Relaxed structures: Pm-3m BaZrO3(100) on C2/c Ba2ZnO3(001)

4 cells of BaZrO3(100) on 2 of Ba2ZnO3(001), with [011] along [100]; the film is strained by −2.2% and −4.5% in the plane and +2.0% along its normal. The learned potential PET-MAD placed the film on the substrate, for up to three pairs of terminations. DFT then relaxed up to 6 Å on each side of the interface, with the rest of the substrate held and the rest of the film rigid, and the same atoms of each slab alone.

The interface (44 Ba, 96 O, 12 Zn and 20 Zr atoms), relaxed in r2SCAN+rVV10:
172
Lattice="5.8028 0 0 0 11.3282 0 0 0 53.76" pbc="T T F"
O 0.705 4.355 7.454
O 3.606 10.02 7.454
Ba 3.178 4.28 7.769
Ba 0.277 9.944 7.769
O 2.915 1.947 8.617
O 0.014 7.611 8.617
Zn 3.253 0.021 8.786
Ba 0.329 2.322 8.828
Zn 0.351 5.685 8.786
Ba 3.23 7.986 8.828
O 4.865 4.572 9.946
O 2.006 5.615 9.912
O 1.963 10.236 9.946
O 4.907 11.279 9.912
Zn 3.605 5.649 11.031
Zn 0.703 11.313 11.031
Ba 3.586 2.306 11.216
Ba 0.684 7.97 11.216
O 0.955 1.919 11.428
O 3.857 7.583 11.428
Ba 0.692 4.479 12.138
Ba 3.593 10.143 12.138
O 3.439 4.546 12.673
O 0.537 10.21 12.673
O 3.748 1.118 13.535
O 0.846 6.782 13.535
Ba 0.7 1.177 14.047
Ba 3.602 6.841 14.047
O 0.402 3.725 14.77
O 3.303 9.389 14.77
Ba 3.605 3.339 15.018
Ba 0.704 9.003 15.018
Zn 0.693 5.641 15.15
Zn 3.594 11.305 15.15
O 2.332 1.077 16.237
O 2.332 5.631 16.237
O 5.234 6.741 16.237
O 5.234 11.295 16.237
Zn 3.972 5.641 17.324
Zn 1.07 11.305 17.324
Ba 1.06 3.339 17.457
Ba 3.961 9.003 17.457
O 4.263 3.725 17.705
O 1.361 9.389 17.705
Ba 3.964 1.177 18.427
Ba 1.063 6.841 18.427
O 0.917 1.118 18.94
O 3.818 6.782 18.94
O 1.226 4.546 19.802
O 4.127 10.21 19.802
Ba 4.104 4.418 20.337
Ba 0.986 10.127 20.295
O 3.603 1.946 20.907
Ba 1.073 2.309 21.241
O 0.887 7.568 21.189
Ba 3.819 7.955 21.256
Zn 3.928 0.123 21.448
Zn 1.242 5.652 21.422
O 2.545 10.332 22.407
O 0.131 4.487 22.522
O 2.922 5.491 22.48
O 5.53 0.326 22.606
Zn 4.64 5.603 23.446
Zn 1.292 11.188 23.633
O 4.481 7.533 23.785
Ba 1.069 7.692 23.989
Ba 3.793 9.914 24.547
Ba 2.174 4.114 24.57
O 2.277 1.318 24.775
Ba 5.176 1.861 24.801
O 4.918 4.457 25.023
O 0.507 10.017 25.021
O 1.434 5.723 26.47
O 4.262 0.222 26.733
Zr 2.579 1.47 26.931
O 1.023 2.86 26.853
O 3.938 8.734 26.933
Zr 5.493 4.495 26.956
O 3.959 3.017 27.07
Zr 5.702 9.982 27.082
Zr 2.698 7.19 27.271
O 1.057 8.378 27.279
O 1.305 0.023 27.458
O 4.218 5.906 27.514
Ba 5.533 1.569 29.079
O 2.716 1.554 29.186
Ba 2.691 4.276 29.165
O 5.741 4.356 29.188
Ba 2.69 10.048 29.248
O 5.434 10.01 29.213
O 2.568 7.177 29.261
Ba 5.565 7.214 29.341
O 0.986 0.35 31.302
Zr 2.668 1.537 31.326
O 4.353 2.726 31.326
Zr 5.59 4.345 31.329
O 3.916 5.565 31.299
O 1.41 8.825 31.348
O 1.47 3.185 31.394
O 0.995 6.004 31.43
Zr 2.66 7.182 31.42
O 4.304 8.408 31.39
Zr 5.56 10.054 31.36
O 3.88 11.22 31.402
O 2.667 1.532 33.504
Ba 5.569 1.532 33.504
Ba 2.667 4.364 33.504
O 5.569 4.364 33.504
O 2.667 7.196 33.504
Ba 5.569 7.196 33.504
Ba 2.667 10.028 33.504
O 5.569 10.028 33.504
O 1.217 0.116 35.644
O 4.118 0.116 35.644
Zr 2.667 1.532 35.644
O 1.217 2.948 35.644
O 4.118 2.948 35.644
Zr 5.569 4.364 35.644
O 1.217 5.78 35.644
O 4.118 5.78 35.644
Zr 2.667 7.196 35.644
O 1.217 8.612 35.644
O 4.118 8.612 35.644
Zr 5.569 10.028 35.644
O 2.667 1.532 37.783
Ba 5.569 1.532 37.783
Ba 2.667 4.364 37.783
O 5.569 4.364 37.783
O 2.667 7.196 37.783
Ba 5.569 7.196 37.783
Ba 2.667 10.028 37.783
O 5.569 10.028 37.783
O 1.217 0.116 39.922
O 4.118 0.116 39.922
Zr 2.667 1.532 39.922
O 1.217 2.948 39.922
O 4.118 2.948 39.922
Zr 5.569 4.364 39.922
O 1.217 5.78 39.922
O 4.118 5.78 39.922
Zr 2.667 7.196 39.922
O 1.217 8.612 39.922
O 4.118 8.612 39.922
Zr 5.569 10.028 39.922
O 2.668 1.531 42.049
Ba 5.57 1.533 42.033
Ba 2.668 4.365 42.033
O 5.57 4.363 42.049
O 2.668 7.196 42.049
Ba 5.57 7.198 42.033
Ba 2.668 10.03 42.033
O 5.57 10.027 42.049
O 1.215 0.113 44.209
O 4.109 0.108 44.207
Zr 2.667 1.531 44.228
O 1.208 2.94 44.207
O 4.117 2.945 44.209
Zr 5.568 4.363 44.228
O 1.215 5.777 44.209
O 4.109 5.772 44.207
Zr 2.667 7.195 44.228
O 1.208 8.604 44.207
O 4.117 8.609 44.209
Zr 5.568 10.027 44.228
Ba 5.574 1.535 46.22
Ba 2.672 4.367 46.22
Ba 5.574 7.199 46.22
Ba 2.672 10.031 46.22
O 2.663 1.526 46.312
O 5.564 4.359 46.312
O 2.663 7.191 46.312
O 5.564 10.023 46.312

The strained slab of Pm-3m BaZrO3(100) alone (20 Ba, 60 O and 20 Zr atoms), relaxed in r2SCAN+rVV10:
100
Lattice="5.8028 0 0 0 11.3282 0 0 0 33.6" pbc="T T F"
O 1.289 0.028 7.162
O 4.036 3.015 7.16
O 1.289 5.692 7.163
O 4.036 8.68 7.164
O 4.189 0.181 7.289
Zr 2.663 1.521 7.286
O 1.137 2.861 7.289
Zr 5.564 4.353 7.285
O 4.188 5.845 7.287
Zr 2.663 7.186 7.285
O 1.136 8.525 7.285
Zr 5.565 10.018 7.286
Ba 5.564 1.521 9.248
Ba 2.663 4.354 9.232
Ba 5.564 7.185 9.247
Ba 2.663 10.018 9.233
O 2.663 1.523 9.319
O 5.563 4.354 9.319
O 2.662 7.186 9.319
O 5.565 10.018 9.319
O 0.984 0.337 11.462
Zr 2.663 1.522 11.479
O 4.341 2.707 11.463
O 1.44 3.169 11.467
Zr 5.564 4.354 11.479
O 3.885 5.54 11.467
O 0.984 6.001 11.462
Zr 2.663 7.186 11.479
O 4.341 8.372 11.462
O 1.44 8.833 11.468
Zr 5.564 10.018 11.479
O 3.885 11.204 11.467
O 2.662 1.522 13.605
Ba 5.564 1.522 13.605
Ba 2.662 4.355 13.605
O 5.564 4.355 13.605
O 2.662 7.187 13.605
Ba 5.564 7.187 13.605
Ba 2.662 10.019 13.605
O 5.564 10.019 13.605
O 1.211 0.106 15.744
O 4.113 0.106 15.744
Zr 2.662 1.522 15.744
O 1.211 2.939 15.744
O 4.113 2.939 15.744
Zr 5.564 4.355 15.744
O 1.211 5.771 15.744
O 4.113 5.771 15.744
Zr 2.662 7.187 15.744
O 1.211 8.603 15.744
O 4.113 8.603 15.744
Zr 5.564 10.019 15.744
O 2.662 1.522 17.883
Ba 5.564 1.522 17.883
Ba 2.662 4.355 17.883
O 5.564 4.355 17.883
O 2.662 7.187 17.883
Ba 5.564 7.187 17.883
Ba 2.662 10.019 17.883
O 5.564 10.019 17.883
O 1.211 0.106 20.022
O 4.113 0.106 20.022
Zr 2.662 1.522 20.022
O 1.211 2.939 20.022
O 4.113 2.939 20.022
Zr 5.564 4.355 20.022
O 1.211 5.771 20.022
O 4.113 5.771 20.022
Zr 2.662 7.187 20.022
O 1.211 8.603 20.022
O 4.113 8.603 20.022
Zr 5.564 10.019 20.022
O 2.663 1.522 22.149
Ba 5.565 1.524 22.133
Ba 2.663 4.356 22.133
O 5.564 4.354 22.149
O 2.663 7.186 22.149
Ba 5.565 7.188 22.133
Ba 2.663 10.02 22.133
O 5.564 10.018 22.149
O 1.21 0.103 24.31
O 4.104 0.098 24.308
Zr 2.662 1.522 24.329
O 1.203 2.93 24.308
O 4.111 2.935 24.31
Zr 5.563 4.354 24.329
O 1.21 5.767 24.31
O 4.104 5.762 24.308
Zr 2.662 7.186 24.329
O 1.203 8.594 24.308
O 4.111 8.599 24.31
Zr 5.563 10.018 24.329
Ba 5.568 1.526 26.321
Ba 2.667 4.358 26.321
Ba 5.568 7.19 26.321
Ba 2.667 10.022 26.321
O 2.657 1.517 26.412
O 5.559 4.349 26.412
O 2.657 7.181 26.412
O 5.559 10.013 26.412

The interface (44 Ba, 96 O, 12 Zn and 20 Zr atoms), relaxed in r2SCAN+rVV10:
172
Lattice="5.8028 0 0 0 11.3282 0 0 0 53.76" pbc="T T F"
O 0.705 4.355 7.316
O 3.606 10.02 7.316
Ba 3.178 4.28 7.631
Ba 0.277 9.944 7.631
O 2.915 1.947 8.479
O 0.014 7.611 8.479
Zn 3.253 0.021 8.649
Zn 0.351 5.685 8.649
Ba 0.329 2.322 8.691
Ba 3.23 7.986 8.691
O 4.865 4.572 9.808
O 2.006 5.615 9.774
O 1.963 10.236 9.808
O 4.907 11.279 9.774
Zn 3.605 5.649 10.893
Zn 0.703 11.313 10.893
Ba 3.586 2.306 11.078
Ba 0.684 7.97 11.078
O 0.955 1.919 11.291
O 3.857 7.583 11.291
Ba 0.692 4.479 12
Ba 3.593 10.143 12
O 3.439 4.546 12.535
O 0.537 10.21 12.535
O 3.748 1.118 13.397
O 0.846 6.782 13.397
Ba 0.7 1.177 13.909
Ba 3.602 6.841 13.909
O 0.402 3.725 14.632
O 3.303 9.389 14.632
Ba 3.605 3.339 14.88
Ba 0.704 9.003 14.88
Zn 0.693 5.641 15.013
Zn 3.594 11.305 15.013
O 2.332 1.077 16.099
O 2.332 5.631 16.099
O 5.234 6.741 16.099
O 5.234 11.295 16.099
Zn 3.972 5.641 17.186
Zn 1.07 11.305 17.186
Ba 1.06 3.339 17.319
Ba 3.961 9.003 17.319
O 4.263 3.725 17.567
O 1.361 9.389 17.567
Ba 3.964 1.177 18.29
Ba 1.063 6.841 18.29
O 0.917 1.118 18.802
O 3.818 6.782 18.802
O 1.226 4.546 19.664
O 4.127 10.21 19.664
Ba 3.915 4.486 20.195
Ba 1.153 10.155 20.192
O 0.814 7.622 20.878
O 3.683 1.908 20.98
Ba 0.948 2.314 21.141
Ba 4.089 7.987 21.122
Zn 1.029 5.689 21.28
Zn 4.026 11.303 21.304
O 2.685 5.807 22.305
O 5.547 4.606 22.352
O 2.778 10.231 22.381
O 5.634 11.178 22.421
Zn 1.508 0.028 23.497
Zn 4.217 5.689 23.52
Ba 1.637 7.976 23.507
Ba 4.039 2.212 23.594
O 1.482 1.985 23.74
O 4.882 7.503 23.89
Ba 1.073 4.343 24.547
Ba 4.681 9.908 24.612
O 3.713 4.327 24.775
O 1.494 10.067 24.921
O 0.153 4.387 27.222
O 2.93 1.567 27.271
Ba 5.761 1.571 27.27
Ba 3.024 4.374 27.328
Ba 5.63 7.22 27.325
O 2.734 7.266 27.267
Ba 2.543 10.131 27.32
O 5.359 10.075 27.275
O 1.076 0.409 29.249
O 4.558 2.73 29.312
O 4.067 5.595 29.325
Zr 2.776 7.252 29.337
Zr 2.828 1.573 29.355
O 1.658 3.247 29.439
Zr 5.781 4.4 29.368
O 1.092 6.096 29.426
O 4.5 8.364 29.433
O 1.533 8.907 29.373
Zr 5.606 10.071 29.373
O 3.944 11.218 29.534
O 2.789 1.589 31.532
O 5.702 4.392 31.519
O 2.792 7.233 31.532
O 5.708 10.086 31.532
Ba 5.705 1.57 31.564
Ba 2.823 4.422 31.578
Ba 5.694 7.24 31.573
Ba 2.765 10.056 31.596
O 1.346 0.16 33.676
O 4.247 0.16 33.676
Zr 2.797 1.575 33.676
O 1.346 2.992 33.676
O 4.247 2.992 33.676
Zr 5.698 4.408 33.676
O 1.346 5.824 33.676
O 4.247 5.824 33.676
Zr 2.797 7.24 33.676
O 1.346 8.656 33.676
O 4.247 8.656 33.676
Zr 5.698 10.072 33.676
O 2.797 1.575 35.815
Ba 5.698 1.575 35.815
Ba 2.797 4.408 35.815
O 5.698 4.408 35.815
O 2.797 7.24 35.815
Ba 5.698 7.24 35.815
Ba 2.797 10.072 35.815
O 5.698 10.072 35.815
O 1.346 0.16 37.954
O 4.247 0.16 37.954
Zr 2.797 1.575 37.954
O 1.346 2.992 37.954
O 4.247 2.992 37.954
Zr 5.698 4.408 37.954
O 1.346 5.824 37.954
O 4.247 5.824 37.954
Zr 2.797 7.24 37.954
O 1.346 8.656 37.954
O 4.247 8.656 37.954
Zr 5.698 10.072 37.954
O 2.797 1.575 40.093
Ba 5.698 1.575 40.093
Ba 2.797 4.408 40.093
O 5.698 4.408 40.093
O 2.797 7.24 40.093
Ba 5.698 7.24 40.093
Ba 2.797 10.072 40.093
O 5.698 10.072 40.093
O 1.351 0.156 42.222
O 4.251 0.162 42.218
Zr 2.796 1.575 42.215
O 1.35 2.994 42.218
O 4.252 2.988 42.222
Zr 5.697 4.407 42.215
O 1.351 5.82 42.222
O 4.251 5.826 42.218
Zr 2.796 7.239 42.215
O 1.35 8.658 42.218
O 4.252 8.652 42.222
Zr 5.697 10.071 42.215
O 2.798 1.573 44.366
Ba 5.698 1.576 44.419
Ba 2.797 4.408 44.419
O 5.7 4.405 44.366
O 2.798 7.237 44.366
Ba 5.698 7.24 44.419
Ba 2.797 10.072 44.419
O 5.7 10.07 44.366
O 1.351 0.155 46.444
O 4.25 0.157 46.445
Zr 2.798 1.574 46.396
O 1.349 2.989 46.445
O 4.253 2.987 46.444
Zr 5.699 4.406 46.396
O 1.351 5.819 46.444
O 4.25 5.821 46.445
Zr 2.798 7.238 46.396
O 1.349 8.653 46.445
O 4.253 8.651 46.444
Zr 5.699 10.07 46.396

The strained slab of Pm-3m BaZrO3(100) alone (20 Ba, 60 O and 20 Zr atoms), relaxed in r2SCAN+rVV10:
100
Lattice="5.8028 0 0 0 11.3282 0 0 0 33.6" pbc="T T F"
O 2.807 1.59 7.217
Ba 5.698 1.594 7.238
Ba 2.801 4.424 7.237
O 5.693 4.418 7.217
O 2.809 7.254 7.217
Ba 5.697 7.257 7.235
Ba 2.797 10.091 7.237
O 5.699 10.082 7.217
O 1.056 0.471 9.307
Zr 2.8 1.59 9.294
O 4.547 2.706 9.314
O 1.644 3.303 9.307
Zr 5.701 4.423 9.293
O 3.954 5.538 9.312
O 1.055 6.136 9.305
Zr 2.8 7.255 9.293
O 4.548 8.369 9.313
O 1.645 8.968 9.309
Zr 5.701 10.086 9.293
O 3.956 11.202 9.31
O 2.799 1.589 11.467
Ba 5.702 1.589 11.517
Ba 2.8 4.422 11.517
O 5.703 4.422 11.467
O 2.799 7.253 11.467
Ba 5.702 7.254 11.517
Ba 2.8 10.086 11.517
O 5.702 10.086 11.467
O 1.349 0.173 13.617
O 4.25 0.173 13.617
Zr 2.8 1.589 13.617
O 1.349 3.006 13.617
O 4.25 3.006 13.617
Zr 5.701 4.421 13.617
O 1.349 5.838 13.617
O 4.25 5.838 13.617
Zr 2.8 7.254 13.617
O 1.349 8.67 13.617
O 4.25 8.67 13.617
Zr 5.701 10.086 13.617
O 2.8 1.589 15.756
Ba 5.701 1.589 15.756
Ba 2.8 4.421 15.756
O 5.701 4.421 15.756
O 2.8 7.254 15.756
Ba 5.701 7.254 15.756
Ba 2.8 10.086 15.756
O 5.701 10.086 15.756
O 1.349 0.173 17.895
O 4.25 0.173 17.895
Zr 2.8 1.589 17.895
O 1.349 3.006 17.895
O 4.25 3.006 17.895
Zr 5.701 4.421 17.895
O 1.349 5.838 17.895
O 4.25 5.838 17.895
Zr 2.8 7.254 17.895
O 1.349 8.67 17.895
O 4.25 8.67 17.895
Zr 5.701 10.086 17.895
O 2.8 1.589 20.035
Ba 5.701 1.589 20.035
Ba 2.8 4.421 20.035
O 5.701 4.421 20.035
O 2.8 7.254 20.035
Ba 5.701 7.254 20.035
Ba 2.8 10.086 20.035
O 5.701 10.086 20.035
O 1.354 0.17 22.163
O 4.254 0.175 22.16
Zr 2.799 1.589 22.156
O 1.353 3.007 22.16
O 4.255 3.002 22.163
Zr 5.7 4.421 22.156
O 1.354 5.834 22.163
O 4.254 5.84 22.16
Zr 2.799 7.253 22.156
O 1.353 8.672 22.16
O 4.255 8.666 22.163
Zr 5.7 10.085 22.156
O 2.801 1.587 24.308
O 5.703 4.419 24.308
O 2.801 7.251 24.308
O 5.703 10.084 24.308
Ba 5.701 1.59 24.36
Ba 2.8 4.422 24.36
Ba 5.701 7.254 24.36
Ba 2.8 10.086 24.36
Zr 2.801 1.588 26.337
Zr 5.702 4.42 26.337
Zr 2.801 7.252 26.337
Zr 5.702 10.084 26.337
O 1.355 0.169 26.385
O 4.253 0.171 26.386
O 1.352 3.003 26.386
O 4.256 3.001 26.385
O 1.355 5.833 26.385
O 4.253 5.835 26.386
O 1.352 8.667 26.386
O 4.256 8.665 26.385
